Relaxed structures from a DFT study of atomic O adsorbed on GaN(0001), with three F for every four top Ga atoms

They can include metastable forms and reference structures, such as a clean host or a free molecule. Learned potentials proposed many of the starting structures, and made any amorphous part.

A slab (F9Ga48H9N48O), relaxed in r2SCAN+rVV10 with the first 57 atoms held:
115
Lattice="11.0056 0 0 -5.5028 9.5311 0 0 0 28" pbc="T T F"
H 1.827 0.012 5
H -0.903 1.589 5
H 1.827 3.165 5
H 7.33 3.189 5
H 4.599 4.766 5
H 7.33 6.342 5
H 1.827 6.366 5
H -0.903 7.943 5
H 1.827 9.519 5
N 7.339 0.003 6.02
N 4.586 1.589 5.953
N 10.085 1.589 6.02
N 1.836 3.18 6.02
N 7.339 3.174 6.02
N -0.917 4.766 5.953
N 4.582 4.766 6.02
N -3.667 6.357 6.02
N 1.836 6.351 6.02
N -0.921 7.943 6.02
N 4.586 7.943 5.953
N -3.667 9.528 6.02
Ga 3.708 0.068 6.603
Ga 0.917 1.589 6.64
Ga 6.341 1.589 6.603
Ga 3.708 3.109 6.603
Ga -1.795 3.245 6.603
Ga 0.839 4.766 6.603
Ga 6.42 4.766 6.64
Ga -1.795 6.286 6.603
Ga 3.708 6.422 6.603
Ga 0.917 7.943 6.64
Ga 6.341 7.943 6.603
Ga 3.708 9.463 6.603
N 3.668 0 8.559
N 9.171 0 8.559
N 0.917 1.589 8.559
N 6.42 1.589 8.559
N -1.834 3.177 8.559
N 3.668 3.177 8.559
N 0.917 4.766 8.559
N 6.42 4.766 8.559
N -1.834 6.354 8.559
N 3.668 6.354 8.559
N -4.586 7.943 8.559
N 0.917 7.943 8.559
Ga 1.834 0 9.197
Ga 7.337 0 9.197
Ga -0.917 1.589 9.197
Ga 4.586 1.589 9.197
Ga 1.834 3.177 9.197
Ga 7.337 3.177 9.197
Ga -0.917 4.766 9.197
Ga 4.586 4.766 9.197
Ga -3.668 6.354 9.197
Ga 1.834 6.354 9.197
Ga -0.917 7.943 9.197
Ga 4.586 7.943 9.197
N 1.85 0.005 11.144
N 4.603 1.587 11.106
N 1.82 3.15 11.111
N 7.321 3.206 11.115
N -0.926 4.765 11.101
N 4.56 4.773 11.128
N -3.669 6.378 11.121
N -0.891 7.925 11.13
N 7.344 0.004 11.199
N 10.082 1.568 11.179
N 1.842 6.356 11.154
N 4.585 7.939 11.222
Ga 3.659 3.153 11.74
Ga 9.155 3.199 11.74
Ga 0.902 4.743 11.731
Ga 6.397 4.808 11.748
Ga 0.928 1.577 11.812
Ga 6.411 1.632 11.786
Ga -1.836 6.342 11.775
Ga 0.919 7.925 11.836
Ga -4.553 7.956 11.832
Ga -1.791 9.528 11.755
Ga 3.656 6.332 11.858
Ga 3.669 9.52 11.872
N 3.626 3.102 13.631
N 0.868 4.677 13.617
N 6.344 4.88 13.65
N 6.389 1.744 13.722
N 9.112 3.263 13.651
N -1.82 6.312 13.686
N -1.701 9.523 13.655
N 0.935 1.565 13.784
N 0.929 7.902 13.818
N -4.466 7.981 13.778
N 3.63 6.254 13.863
N 9.004 0.272 14.075
Ga -0.871 1.828 14.349
Ga 7.301 3.368 14.266
Ga 2.025 0.041 14.362
Ga 7.084 0.091 14.377
Ga 1.864 3.2 14.366
Ga 4.561 4.59 14.363
Ga -0.9 4.774 14.41
Ga 1.723 6.19 14.414
Ga -0.971 7.885 14.389
Ga 4.562 1.615 14.47
Ga -3.588 6.321 14.485
Ga 4.864 7.536 14.572
O 3.985 8.979 15.236
F 8.069 4.721 15.642
F 2.889 1.342 15.675
F -0.351 3.044 15.732
F 5.253 3.341 15.681
F 2.467 4.487 15.69
F 0.1 6.084 15.673
F -2.421 7.91 15.701
F 5.803 0.247 15.775
F 5.809 6.49 15.84
